Relaxed structures from a DFT study of a Ga dangling bond (backed by three N) near the interface of Si3N4 on the polar faces of Al0.25Ga0.75N

They can include metastable forms and reference structures, such as a clean host or a free molecule. Learned potentials proposed many of the starting structures, and made any amorphous part.

A reaction's end (Al20FGa55H22N146Si50), relaxed in HSE06:
294
Lattice="11.4786 0 0 -0.4415 11.4701 0 -0.3003 -0.2072 23.7841" pbc="T T T"
H 7.287 10.324 0.018
N 10.197 1.204 0.473
N 0.039 6.634 0.532
N 9.173 4.411 0.676
N 6.99 1.984 0.802
N 3.83 2.718 0.829
N 0.75 3.525 0.835
N 6.089 5.03 0.762
N 2.122 8.903 0.844
N 10.562 9.685 0.825
N 4.304 11.079 0.77
N 8.304 7.376 0.916
N 5.242 8.045 0.912
N 1.635 0.42 0.959
N 3.099 5.809 0.963
N 7.469 10.425 1.005
Ga 8.743 2.502 1.239
Ga 10.14 7.86 1.329
Al 9.25 10.973 1.314
Ga 6.535 0.277 1.42
Ga 3.363 0.897 1.432
Al 0.404 1.682 1.354
Ga 5.685 3.195 1.393
Ga 10.951 4.876 1.39
Ga 7.833 5.576 1.437
Al 4.763 6.271 1.45
Ga 1.786 7.054 1.371
Al 0.838 10.193 1.421
Ga 2.578 4.097 1.454
Ga 6.987 8.634 1.539
Ga 3.9 9.333 1.493
N 8.791 2.52 3.249
N 9.227 10.941 3.232
N 0.357 1.76 3.271
N 10.963 4.851 3.304
N 10.102 7.844 3.289
N 0.861 10.079 3.329
N 6.525 0.208 3.369
N 3.493 0.959 3.382
N 5.659 3.326 3.354
N 2.574 4.058 3.403
N 7.825 5.55 3.362
N 4.825 6.332 3.371
N 1.731 7.116 3.369
N 6.948 8.616 3.447
N 3.896 9.325 3.419
Ga 1.686 0.451 3.912
Ga 10.096 1.246 3.935
Ga 6.997 2.017 3.919
Ga 9.202 4.291 3.946
Al 3.04 5.833 3.915
Ga 10.545 9.649 3.925
Ga 3.902 2.759 3.987
Ga 0.801 3.526 3.96
Al 6.088 5.06 3.97
Ga -0.035 6.611 3.989
Ga 8.33 7.345 3.972
Al 5.215 8.082 4.009
Al 2.138 8.856 3.993
Ga 7.452 10.437 3.962
Ga 4.343 11.147 4.032
N 2.998 5.846 5.845
N 1.694 0.464 5.891
N 10.095 1.231 5.888
N 6.986 1.962 5.892
N 3.892 2.754 5.933
N 0.773 3.548 5.916
N 9.252 4.305 5.896
N 6.107 5.047 5.855
N -0.032 6.561 5.94
N 8.335 7.363 5.908
N 5.193 8.131 5.888
N 2.163 8.854 5.895
N 10.535 9.652 5.875
N 7.423 10.457 5.914
N 4.367 11.134 5.987
Al 6.551 0.217 6.521
Ga 0.381 1.743 6.548
Ga 8.759 2.504 6.504
Ga 5.67 3.263 6.525
Ga 2.564 4.057 6.519
Al 10.982 4.804 6.522
Ga 7.874 5.562 6.493
Ga 4.773 6.323 6.51
Al 1.721 7.097 6.487
Ga 10.112 7.876 6.53
Ga 6.976 8.646 6.498
Al 3.894 9.364 6.515
Ga 0.829 10.146 6.539
Ga 9.211 10.918 6.533
Ga 3.451 0.969 6.561
N 6.545 0.219 8.426
N 8.75 2.508 8.443
N 10.992 4.791 8.42
N 7.827 5.558 8.428
N 1.725 7.1 8.379
N 6.946 8.628 8.441
N 3.923 9.326 8.406
N 3.422 1.006 8.54
N 0.41 1.705 8.519
N 5.632 3.29 8.484
N 2.604 4.015 8.484
N 4.826 6.318 8.47
N 10.106 7.912 8.472
N 0.843 10.189 8.512
N 9.215 10.914 8.481
Ga 9.197 4.313 9.025
Al 6.109 5.039 9.048
Ga -0.039 6.605 9.025
Ga 8.314 7.362 9.014
Al 5.226 8.091 9.026
Ga 4.328 11.124 9.032
Al 1.696 0.451 9.143
Ga 10.076 1.238 9.093
Ga 6.979 2.004 9.091
Al 3.902 2.781 9.087
Ga 0.837 3.514 9.14
Ga 3.021 5.824 9.087
Ga 2.154 8.86 9.108
Ga 7.436 10.408 9.076
Ga 10.556 9.694 9.189
N 9.193 4.318 10.947
N 6.128 5.007 10.938
N -0.016 6.644 10.948
N 8.345 7.384 10.921
N 5.216 8.094 10.913
N 10.052 1.299 11.022
N 3.907 2.782 11.001
N 2.967 5.853 11.034
N 7.446 10.407 11.031
N 4.279 11.046 10.985
N 1.679 0.446 11.082
N 7.033 1.981 11.06
N 0.812 3.487 11.147
N 2.182 8.814 11.076
N 10.559 9.759 11.208
Ga 3.484 0.968 11.471
Ga 10.962 4.869 11.529
Ga 6.493 0.157 11.593
Al 8.784 2.582 11.573
Ga 7.861 5.625 11.582
Ga 4.789 6.28 11.561
Ga 10.097 7.903 11.605
Ga 6.989 8.601 11.568
Al 3.932 9.264 11.608
Al 0.322 1.692 11.663
Ga 5.686 3.245 11.659
Al 1.668 7.079 11.678
Ga 2.597 4.087 11.789
Ga 9.134 11.038 11.77
Ga 0.936 10.106 11.877
H 0 1.317 13.202
H 2.215 2.284 13.201
N 6.133 -0.072 13.407
F 4.011 1.186 13.396
H 1.766 1.72 13.402
N 8.951 2.95 13.377
N 10.797 5.205 13.454
N 8.081 5.772 13.492
N 5.022 6.117 13.453
N 1.387 7.168 13.547
N 9.989 7.818 13.496
N 6.982 8.281 13.452
N 4.054 8.695 13.554
N 5.593 3.169 13.718
N 2.957 4.327 13.667
N 9.03 0.001 13.804
N 1.57 9.843 13.818
H -0.019 4.54 13.879
Si 9.152 4.567 13.928
H 4.271 9.629 13.938
H 6.554 3.408 13.971
Si 8.393 7.413 14.009
Si 5.491 7.624 14.043
Si -0.218 6.845 14.117
Si 4.569 4.662 14.213
H 0.414 2.646 14.328
Si 2.383 8.354 14.317
Si 5.505 1.28 14.356
H 9.336 10.993 14.353
Si 6.965 11.187 14.495
Si 8.815 1.727 14.559
N 0.547 3.394 15.008
N 7.225 1.381 15.1
Si 2.176 3.912 15.127
Si 0.888 10.602 15.121
N 1.512 0.803 15.394
N 10.666 10.645 15.543
N 9.198 4.323 15.594
N 3.356 2.739 15.709
N 8.461 7.852 15.717
N 4.652 0.445 15.782
N 10.082 1.841 15.769
N 5.686 7.659 15.755
N 6.598 10.182 15.805
N 4.699 4.834 15.948
N -0.39 6.791 15.869
Si 10.604 3.46 16.029
N 2.807 8.055 16.006
Si -0.118 0.806 16.14
Si 3.025 1.173 16.154
H 9.032 5.113 16.201
N 1.941 5.253 16.26
Si 7.034 8.592 16.297
Si 4.371 7.932 16.749
Si 4.53 3.339 16.833
Si 9.802 7.584 16.752
N 1.281 10.023 16.755
Si 5.267 10.868 16.779
H 6.38 2.026 16.892
Si 0.485 5.751 17.009
Si 3.439 5.392 17.058
Si -0.369 10.2 17.161
Si 2.512 9.166 17.45
N 4.245 9.571 17.391
N 11.058 4.216 17.469
N 5.683 2.35 17.569
H 6.806 6.055 17.701
N 2.585 1.357 17.797
N 10.297 8.914 17.796
N -0.154 0.316 17.865
N 9.399 6.434 17.946
N 6.846 0.122 18.037
N 4.048 6.704 17.951
N 7.082 8.765 18.013
N 3.498 4.005 18.06
H 2.023 0.625 18.2
N 0.599 6.747 18.442
H 8.746 2.144 18.514
Si 7.928 5.998 18.653
Si 7.365 10.361 18.733
Si 2.67 2.735 18.797
Si 10.057 3.893 18.909
Si 5.907 1.284 19.003
N 9.644 2.212 18.984
N 8.352 4.434 19.201
Si 10.564 6.516 19.23
N 2.106 8.847 19.187
Si 10.357 0.687 19.281
N 8.973 10.672 19.361
Si 10.104 9.299 19.494
Si 6.497 8.126 19.572
Si 4.268 6.283 19.671
N 4.978 -0.057 19.812
N 1.294 3.034 19.824
Si 1.599 7.268 19.787
N 10.928 4.982 19.935
N 3.801 2.304 19.991
N 5.419 4.912 20.031
N 2.559 5.863 20.126
N 7.494 6.862 20.106
N 4.89 7.928 20.123
N 6.389 2.491 20.219
N 9.893 7.776 20.175
N 6.635 9.755 20.173
Si 7.1 4.059 20.293
N 2.136 0.321 20.363
N -0.028 9.891 20.443
Si 1.717 10.065 20.425
Si 1.122 4.661 20.467
Si 4.889 3.373 20.611
Si 3.769 0.738 20.654
Si 4.782 9.746 20.65
Si 1.126 1.603 20.905
N 10.987 0.938 21
H -0.385 10.705 20.957
Si 8.688 7.375 21.322
N 0.694 7.364 21.401
H 0.149 8.224 21.351
N 3.139 9.891 21.519
Si 7.26 10.092 21.768
N 8.373 0.277 22.022
N 7.345 4.323 22.033
N 0.771 4.83 22.182
N 9.541 6.03 22.215
N 8.197 8.743 22.179
H 7.567 0.826 22.336
N 4.065 0.943 22.333
N 4.507 3.646 22.269
N 5.53 10.152 22.256
Si 9.81 1.256 22.375
N 1.664 2.299 22.394
N 10.105 3.035 22.383
H 5.463 6.143 22.393
Si -0.171 6.24 22.491
Si 8.955 4.406 22.686
Si 5.761 4.752 22.79
Si 4.05 10.831 22.803
Si 3.419 2.415 22.891
Si 0.365 3.351 22.894
H 1.891 8.685 23.608
H 10.215 9.46 23.587
H 7.951 7.334 23.691
H 4.971 7.89 23.677

A reaction's end (Al20FGa55H20N146Si50), relaxed in HSE06:
292
Lattice="11.4786 0 0 -0.4415 11.4701 0 -0.3003 -0.2072 23.7841" pbc="T T T"
H 7.296 10.319 0.02
N 10.199 1.204 0.475
N 0.04 6.634 0.534
N 9.175 4.411 0.678
N 6.993 1.982 0.804
N 3.832 2.717 0.831
N 0.751 3.525 0.837
N 6.091 5.029 0.764
N 2.125 8.903 0.846
N 10.565 9.684 0.828
N 4.306 11.078 0.771
N 8.307 7.375 0.919
N 5.245 8.044 0.914
N 1.638 0.419 0.962
N 3.101 5.808 0.966
N 7.472 10.423 1.007
Ga 8.746 2.501 1.241
Ga 10.142 7.86 1.331
Al 9.253 10.973 1.317
Ga 6.539 0.276 1.421
Ga 3.366 0.896 1.433
Al 0.406 1.682 1.355
Ga 5.687 3.194 1.394
Ga 10.952 4.875 1.392
Ga 7.835 5.575 1.439
Ga 1.788 7.053 1.372
Al 0.84 10.192 1.423
Ga 2.579 4.096 1.456
Al 4.766 6.27 1.452
Ga 6.989 8.633 1.542
Ga 3.902 9.332 1.495
N 9.23 10.94 3.235
N 0.36 1.759 3.273
N 8.795 2.518 3.252
N 10.966 4.849 3.307
N 10.105 7.843 3.293
N 0.863 10.078 3.332
N 6.529 0.206 3.371
N 3.496 0.957 3.384
N 5.663 3.324 3.356
N 2.577 4.056 3.405
N 7.829 5.549 3.364
N 4.829 6.331 3.373
N 1.734 7.115 3.37
N 3.9 9.323 3.421
N 6.951 8.615 3.451
Ga 1.689 0.45 3.913
Ga 10.1 1.245 3.939
Ga 7.001 2.016 3.921
Ga 9.205 4.289 3.948
Al 3.044 5.832 3.915
Ga 10.548 9.649 3.929
Ga 3.906 2.757 3.987
Ga 0.804 3.524 3.962
Al 6.091 5.058 3.971
Ga -0.031 6.61 3.991
Ga 8.333 7.343 3.975
Al 5.219 8.08 4.011
Al 2.141 8.855 3.995
Ga 7.456 10.436 3.966
Ga 4.347 11.145 4.034
N 3.002 5.846 5.845
N 1.698 0.463 5.893
N 10.1 1.229 5.892
N 6.992 1.96 5.896
N 3.898 2.752 5.932
N 0.777 3.547 5.918
N 9.255 4.302 5.899
N 6.111 5.045 5.857
N -0.028 6.561 5.942
N 8.339 7.362 5.912
N 5.197 8.13 5.891
N 2.167 8.853 5.897
N 10.539 9.652 5.88
N 7.428 10.456 5.918
N 4.372 11.132 5.988
Al 6.556 0.216 6.525
Ga 8.765 2.501 6.51
Ga 5.675 3.261 6.527
Ga 2.571 4.056 6.516
Al 10.985 4.804 6.522
Ga 7.878 5.56 6.495
Ga 4.777 6.321 6.512
Al 1.725 7.095 6.489
Ga 10.116 7.875 6.533
Ga 6.98 8.645 6.501
Al 3.898 9.363 6.517
Ga 0.834 10.146 6.543
Ga 9.216 10.918 6.54
Ga 3.456 0.967 6.561
Ga 0.386 1.741 6.552
N 6.548 0.217 8.43
N 10.996 4.792 8.418
N 7.833 5.555 8.431
N 1.73 7.098 8.381
N 6.95 8.626 8.445
N 3.926 9.325 8.408
N 3.428 1.004 8.537
N 0.417 1.704 8.525
N 8.761 2.503 8.453
N 5.639 3.287 8.485
N 2.614 4.013 8.479
N 4.83 6.316 8.472
N 10.11 7.912 8.475
N 0.848 10.189 8.518
N 9.219 10.915 8.491
Ga 9.203 4.311 9.028
Al 6.113 5.036 9.05
Ga -0.035 6.604 9.026
Ga 8.318 7.36 9.016
Al 5.229 8.088 9.028
Ga 4.329 11.123 9.036
Al 1.706 0.451 9.147
Ga 10.087 1.236 9.109
Ga 6.986 2.001 9.093
Al 3.908 2.776 9.086
Ga 0.846 3.52 9.129
Ga 3.025 5.819 9.091
Ga 2.158 8.858 9.11
Ga 7.437 10.406 9.081
Ga 10.561 9.693 9.194
N 6.132 5.004 10.941
N -0.014 6.643 10.949
N 8.347 7.382 10.923
N 5.215 8.088 10.915
N 3.915 2.774 10.998
N 9.2 4.313 10.95
N 2.968 5.842 11.038
N 7.442 10.405 11.039
N 4.278 11.043 10.988
N 1.691 0.452 11.09
N 10.072 1.294 11.052
N 7.042 1.978 11.062
N 0.824 3.498 11.126
N 2.183 8.81 11.078
N 10.563 9.759 11.215
Ga 3.491 0.966 11.497
Ga 10.969 4.868 11.53
Ga 6.488 0.159 11.595
Al 0.35 1.716 11.649
Al 8.791 2.58 11.58
Ga 7.866 5.622 11.583
Ga 4.788 6.273 11.562
Ga 10.1 7.901 11.607
Ga 6.987 8.594 11.569
Al 3.932 9.259 11.61
Ga 5.69 3.241 11.653
Al 1.672 7.073 11.68
Ga 2.6 4.066 11.794
Ga 9.131 11.03 11.773
Ga 0.943 10.106 11.882
H 0.251 1.5 13.222
N 6.092 -0.046 13.406
F 3.901 1.221 13.414
N 8.946 2.947 13.382
N 10.799 5.198 13.455
N 8.08 5.768 13.493
N 5.002 6.104 13.456
N 1.386 7.163 13.549
N 9.986 7.812 13.497
N 6.974 8.267 13.451
N 4.052 8.687 13.555
N 5.576 3.155 13.715
N 2.944 4.275 13.665
N 9.008 0.005 13.808
N 1.57 9.84 13.818
H -0.018 4.533 13.882
Si 9.152 4.564 13.93
H 4.269 9.62 13.941
H 6.538 3.383 13.976
Si 8.39 7.408 14.01
Si 5.483 7.611 14.045
Si -0.219 6.84 14.118
Si 4.553 4.645 14.213
H 0.446 2.643 14.315
Si 2.38 8.351 14.319
Si 5.463 1.297 14.362
H 9.303 10.989 14.364
Si 6.934 11.206 14.493
Si 8.799 1.731 14.569
N 0.547 3.386 15.014
N 7.205 1.391 15.104
Si 2.171 3.897 15.134
Si 0.891 10.61 15.117
N 1.511 0.811 15.391
N 10.666 10.648 15.534
N 9.198 4.319 15.596
N 3.36 2.737 15.724
N 8.457 7.855 15.715
N 4.636 0.444 15.784
N 10.076 1.837 15.767
N 5.682 7.655 15.755
N 6.581 10.183 15.793
N 4.695 4.831 15.947
N -0.393 6.788 15.869
Si 10.605 3.455 16.026
N 2.803 8.052 16.007
Si -0.117 0.808 16.136
Si 3.013 1.174 16.16
H 9.034 5.109 16.204
N 1.939 5.25 16.259
Si 7.027 8.595 16.29
Si 9.799 7.583 16.75
Si 4.53 3.34 16.844
Si 4.367 7.931 16.751
N 1.279 10.025 16.752
Si 5.258 10.867 16.779
H 6.376 2.024 16.893
Si 0.483 5.747 17.008
Si 3.435 5.391 17.057
Si -0.372 10.2 17.153
Si 2.506 9.166 17.449
N 4.24 9.57 17.392
N 11.056 4.213 17.468
N 5.682 2.348 17.573
H 6.804 6.054 17.699
N 2.576 1.358 17.803
N 10.295 8.914 17.791
N -0.158 0.314 17.861
N 9.395 6.433 17.944
N 6.842 0.12 18.034
N 4.046 6.702 17.952
N 7.078 8.768 18.008
N 3.497 4.008 18.068
H 2.005 0.631 18.202
N 0.597 6.746 18.441
H 8.75 2.143 18.503
Si 7.925 5.997 18.652
Si 7.363 10.36 18.731
Si 2.667 2.737 18.802
Si 10.056 3.892 18.909
Si 5.908 1.282 19.004
N 9.642 2.21 18.984
N 8.35 4.434 19.201
Si 10.562 6.516 19.228
N 2.102 8.847 19.186
Si 10.356 0.685 19.279
N 8.97 10.672 19.36
Si 10.103 9.299 19.49
Si 6.495 8.126 19.569
Si 4.266 6.282 19.672
N 4.977 -0.056 19.812
N 1.29 3.035 19.827
Si 1.597 7.267 19.787
N 10.925 4.982 19.935
N 3.796 2.305 19.997
N 5.418 4.912 20.033
N 2.556 5.864 20.128
N 7.492 6.864 20.103
N 4.888 7.928 20.121
N 6.388 2.49 20.221
N 9.892 7.776 20.172
N 6.634 9.755 20.171
Si 7.099 4.059 20.293
N 2.134 0.32 20.367
N -0.031 9.892 20.441
Si 1.714 10.065 20.425
Si 1.119 4.662 20.468
Si 4.888 3.373 20.613
Si 3.768 0.738 20.655
Si 4.78 9.745 20.65
Si 1.125 1.603 20.907
N 10.985 0.937 21
H -0.388 10.705 20.954
Si 8.686 7.376 21.32
H 0.144 8.224 21.349
N 0.691 7.365 21.401
N 3.138 9.891 21.519
Si 7.259 10.091 21.767
N 8.372 0.276 22.023
N 7.345 4.323 22.034
N 0.769 4.831 22.184
N 9.54 6.031 22.215
N 8.195 8.742 22.179
H 7.566 0.826 22.337
N 4.064 0.941 22.335
N 4.508 3.646 22.272
N 5.529 10.15 22.256
Si 9.809 1.255 22.375
N 1.664 2.299 22.397
N 10.106 3.035 22.384
H 5.465 6.142 22.396
Si -0.172 6.241 22.492
Si 8.955 4.406 22.687
Si 5.762 4.751 22.791
Si 4.05 10.829 22.803
Si 3.419 2.414 22.893
Si 0.365 3.351 22.896
H 1.893 8.685 23.61
H 10.218 9.459 23.589
H 7.954 7.332 23.694
H 4.974 7.889 23.679
